Relaxed structures: Fm-3m Al(111) on C2/c Al2Ge2O7(11-1)

14 cells of Al(111) on 2 of Al2Ge2O7(11-1), with [2-1-1] along [101]; the film is strained by +3.6% and +0.3% in the plane and −1.3% along its normal. The learned potential PET-MAD placed the film on the substrate, for up to three pairs of terminations. DFT then relaxed up to 6 Å on each side of the interface, with the rest of the substrate held and the rest of the film rigid, and the same atoms of each slab alone.

The interface (Al116Ge32O112), relaxed in r2SCAN+rVV10:
260
Lattice="-2.5195 9.4979 0 -10.4957 0 0 0 0 46.08" pbc="T T F"
O -9.306 3.184 6.857
O -4.058 3.184 6.857
O -10.885 8.17 6.855
O -5.637 8.17 6.855
O -6.202 0.907 6.968
O -0.954 0.907 6.968
O -7.34 5.635 7.05
O -2.092 5.635 7.05
Al -8.706 4.681 7.592
Al -3.458 4.681 7.592
Al -7.582 0.036 7.683
Al -2.334 0.036 7.683
Ge -10.264 1.966 7.676
Ge -5.016 1.966 7.676
Ge -11.419 6.751 7.712
Ge -6.171 6.751 7.712
O -10.004 5.766 8.315
O -4.757 5.766 8.315
O -8.981 1.031 8.663
O -3.733 1.031 8.663
O -11.262 2.93 8.701
O -6.014 2.93 8.701
O -9.498 8.814 9.106
O -4.25 8.814 9.106
O -12.046 7.374 9.235
O -6.799 7.374 9.235
O -8.43 4.198 9.337
O -3.182 4.198 9.337
Ge -8.213 8.072 9.901
Ge -2.966 8.072 9.901
Ge -6.938 3.519 10.013
Ge -1.69 3.519 10.013
Al -9.662 5.262 10.193
Al -4.414 5.262 10.193
Al -8.902 0.973 10.621
Al -3.655 0.973 10.621
O -11.244 4.754 10.7
O -5.996 4.754 10.7
O -8.968 6.794 10.845
O -3.72 6.794 10.845
O -7.407 2.079 10.929
O -2.159 2.079 10.929
O -12.909 9.399 10.934
O -7.661 9.399 10.934
O -10.01 2.108 11.654
O -4.763 2.108 11.654
O -10.352 9.383 11.674
O -5.104 9.383 11.674
Al -6.289 0.96 11.91
Al -1.041 0.96 11.91
O -8.827 4.67 11.876
O -3.579 4.67 11.876
O -11.873 6.946 12.214
O -6.626 6.946 12.214
Al -8.202 6.269 12.483
Al -2.954 6.269 12.483
Ge -9.579 3.382 12.834
Ge -4.331 3.382 12.834
Ge -10.826 8.135 12.846
Ge -5.578 8.135 12.846
O -11.113 3.981 13.412
O -5.865 3.981 13.412
O -9.353 7.334 13.41
O -4.105 7.334 13.41
O -6.22 0.72 13.628
O -0.972 0.72 13.628
O -8.546 2.745 14.034
O -3.299 2.745 14.034
O -7.933 5.629 14.252
O -2.685 5.629 14.252
O -11.421 8.982 14.25
O -6.173 8.982 14.25
Ge -10.435 0.083 14.828
Ge -5.187 0.083 14.828
Ge -11.708 4.828 14.816
Ge -6.46 4.828 14.816
Al -9.084 6.694 15.18
Al -3.836 6.694 15.18
O -10.66 6.018 15.448
O -5.412 6.018 15.448
Al -8.477 2.505 15.753
Al -3.229 2.505 15.753
O -8.459 8.293 15.786
O -3.211 8.293 15.786
O -10.004 1.388 15.94
O -4.756 1.388 15.94
O -6.942 3.612 16.013
O -1.694 3.612 16.013
O -7.387 1.361 16.657
O -2.139 1.361 16.657
O -9.572 3.585 16.73
O -4.325 3.585 16.73
Al -11.099 2.468 16.917
Al -5.851 2.468 16.917
O -8.389 6.178 16.883
O -3.141 6.178 16.883
O -11.436 8.454 17.221
O -6.188 8.454 17.221
Al -7.764 7.778 17.49
Al -2.516 7.778 17.49
Ge -9.141 4.891 17.842
Ge -3.893 4.891 17.842
Ge -7.868 0.145 17.853
Ge -2.62 0.145 17.853
O -10.675 5.489 18.419
O -5.427 5.489 18.419
O -8.915 8.843 18.418
O -3.668 8.843 18.418
O -11.03 2.228 18.635
O -5.782 2.228 18.635
O -8.109 4.253 19.042
O -2.861 4.253 19.042
O -8.464 0.993 19.258
O -3.216 0.993 19.258
O -7.495 7.137 19.259
O -2.247 7.137 19.259
Ge -9.998 1.591 19.835
Ge -4.75 1.591 19.835
Ge -11.27 6.336 19.824
Ge -6.022 6.336 19.824
Al -8.646 8.202 20.187
Al -3.398 8.202 20.187
O -10.222 7.526 20.456
O -4.975 7.526 20.456
O -5.523 0.311 20.782
O -0.25 0.309 20.813
Al -8.021 4.012 20.754
Al -2.8 4.014 20.77
O -9.534 2.882 20.944
O -4.335 2.899 20.975
O -11.76 5.124 21.017
O -6.476 5.109 21.013
O -1.662 2.822 21.559
O -6.928 2.889 21.703
O -9.138 5.087 21.717
O -7.939 7.673 21.845
Al -10.66 3.966 21.875
O -3.855 5.041 21.876
O -2.644 7.662 21.888
Al -5.403 3.999 21.984
O -3.217 0.421 22.063
O -8.538 0.53 22.366
Al -7.268 9.234 22.482
Al -12.629 9.284 22.547
Ge -2.202 1.602 22.726
Ge -8.65 6.387 22.817
Ge -7.394 1.66 22.883
Ge -3.441 6.44 22.921
O -4.918 7.217 23.33
O -5.892 0.897 23.383
O -10.15 7.004 23.444
O -0.813 0.814 23.474
O -10.663 3.744 23.599
O -5.516 3.818 23.842
O -7.423 5.703 23.798
O -2.915 2.575 23.965
O -7.968 2.76 24.203
O -2.48 5.824 24.197
O -7.047 8.565 24.213
O -12.365 8.642 24.306
Ge -10.841 7.877 24.788
Ge -4.292 3.016 24.895
Ge -9.674 3.199 24.863
Al -7.132 4.345 24.852
Ge -5.723 7.404 24.947
Al -5.644 0.11 25.104
Al -0.526 0.2 25.27
O -9.851 9.203 25.31
O -4.62 8.896 25.621
O -8.845 4.503 25.726
O -4.933 1.607 25.774
O -10.169 1.791 25.779
Al -2.258 5.511 25.91
O -11.223 6.709 26.032
O -3.596 4.113 26.052
O -6.361 4.311 26.46
Al -5.029 8.678 27.454
Al -8.927 4.952 27.594
Al -5.978 5.835 27.581
Al -4.68 1.101 27.725
Al -9.594 2.147 27.755
Al -6.737 3.033 27.843
Al -10.752 7.053 27.821
Al -7.911 7.824 27.772
Al -7.467 0.311 27.865
Al -3.78 3.778 27.902
Al -11.517 4.218 28.006
Al -12.764 9.042 28.004
Al -1.947 1.684 28.108
Al -3.347 6.546 28.078
Al -7.541 6.141 30.049
Al -8.317 3.475 30.087
Al -5.534 4.169 30.094
Al -10.331 5.507 30.142
Al -9.534 8.213 30.146
Al -6.774 8.898 30.112
Al -1.448 0.026 30.2
Al -9.086 0.773 30.192
Al -6.289 1.419 30.168
Al -11.102 2.742 30.249
Al -2.695 4.825 30.204
Al -12.357 7.512 30.201
Al -3.522 2.106 30.26
Al -4.813 6.889 30.256
Al -3.064 0.509 32.48
Al -10.741 1.188 32.48
Al -7.922 1.866 32.48
Al -5.103 2.545 32.48
Al -2.285 3.223 32.48
Al -9.961 3.902 32.48
Al -7.143 4.58 32.48
Al -4.324 5.258 32.48
Al -12.001 5.937 32.48
Al -9.182 6.615 32.48
Al -6.363 7.294 32.48
Al -3.544 7.972 32.48
Al -11.221 8.65 32.48
Al -8.402 9.329 32.48
Al -7.502 0.283 34.747
Al -4.684 0.962 34.747
Al -1.865 1.64 34.747
Al -9.542 2.319 34.747
Al -6.723 2.997 34.747
Al -3.904 3.675 34.747
Al -11.581 4.354 34.747
Al -8.762 5.032 34.747
Al -5.943 5.711 34.747
Al -3.124 6.389 34.747
Al -10.801 7.067 34.747
Al -7.983 7.746 34.747
Al -5.164 8.424 34.747
Al -12.841 9.103 34.747
Al -1.426 0.045 37.008
Al -9.103 0.724 37.008
Al -6.284 1.402 37.008
Al -3.465 2.081 37.008
Al -11.142 2.759 37.008
Al -8.323 3.437 37.008
Al -5.504 4.116 37.008
Al -2.686 4.794 37.008
Al -10.363 5.473 37.008
Al -7.544 6.151 37.008
Al -4.725 6.83 37.008
Al -12.402 7.508 37.008
Al -9.583 8.186 37.008
Al -6.764 8.865 37.008
Al -3.041 0.497 39.301
Al -10.718 1.175 39.301
Al -7.899 1.854 39.301
Al -5.08 2.532 39.301
Al -2.261 3.211 39.301
Al -9.938 3.889 39.301
Al -7.119 4.567 39.301
Al -4.301 5.246 39.301
Al -11.977 5.924 39.301
Al -9.159 6.603 39.301
Al -6.34 7.281 39.301
Al -3.521 7.96 39.301
Al -11.198 8.638 39.301
Al -8.379 9.316 39.301

The strained slab of Fm-3m Al(111) alone (Al84), relaxed in r2SCAN+rVV10:
84
Lattice="-2.5195 9.4979 0 -10.4957 0 0 0 0 25.6" pbc="T T F"
Al -7.523 0.324 7.047
Al -4.704 1.002 7.047
Al -1.885 1.681 7.047
Al -9.562 2.359 7.047
Al -6.744 3.038 7.047
Al -3.925 3.716 7.047
Al -11.602 4.395 7.047
Al -8.783 5.073 7.047
Al -5.964 5.751 7.047
Al -3.145 6.43 7.047
Al -10.822 7.108 7.047
Al -8.003 7.787 7.047
Al -5.184 8.465 7.047
Al -12.861 9.144 7.047
Al -1.464 0.086 9.365
Al -9.141 0.764 9.365
Al -6.322 1.442 9.365
Al -3.503 2.121 9.365
Al -11.18 2.799 9.365
Al -8.361 3.478 9.365
Al -5.542 4.156 9.365
Al -2.724 4.834 9.365
Al -10.4 5.513 9.365
Al -7.582 6.191 9.365
Al -4.763 6.87 9.365
Al -12.44 7.548 9.365
Al -9.621 8.226 9.365
Al -6.802 8.905 9.365
Al -3.086 0.521 11.666
Al -10.762 1.2 11.666
Al -7.944 1.878 11.666
Al -5.125 2.557 11.666
Al -2.306 3.235 11.666
Al -9.983 3.913 11.666
Al -7.164 4.592 11.666
Al -4.345 5.27 11.666
Al -12.022 5.949 11.666
Al -9.204 6.627 11.666
Al -6.385 7.306 11.666
Al -3.566 7.984 11.666
Al -11.243 8.662 11.666
Al -8.424 9.341 11.666
Al -7.524 0.295 13.932
Al -4.705 0.974 13.932
Al -1.886 1.652 13.932
Al -9.563 2.33 13.932
Al -6.744 3.009 13.932
Al -3.925 3.687 13.932
Al -11.602 4.366 13.932
Al -8.784 5.044 13.932
Al -5.965 5.723 13.932
Al -3.146 6.401 13.932
Al -10.823 7.079 13.932
Al -8.004 7.758 13.932
Al -5.185 8.436 13.932
Al -12.862 9.115 13.932
Al -1.447 0.057 16.194
Al -9.124 0.736 16.194
Al -6.305 1.414 16.194
Al -3.487 2.092 16.194
Al -11.164 2.771 16.194
Al -8.345 3.449 16.194
Al -5.526 4.128 16.194
Al -2.707 4.806 16.194
Al -10.384 5.485 16.194
Al -7.565 6.163 16.194
Al -4.746 6.841 16.194
Al -12.423 7.52 16.194
Al -9.604 8.198 16.194
Al -6.786 8.877 16.194
Al -3.062 0.509 18.487
Al -10.739 1.187 18.487
Al -7.92 1.865 18.487
Al -5.102 2.544 18.487
Al -2.283 3.222 18.487
Al -9.96 3.901 18.487
Al -7.141 4.579 18.487
Al -4.322 5.258 18.487
Al -11.999 5.936 18.487
Al -9.18 6.614 18.487
Al -6.361 7.293 18.487
Al -3.543 7.971 18.487
Al -11.22 8.65 18.487
Al -8.401 9.328 18.487
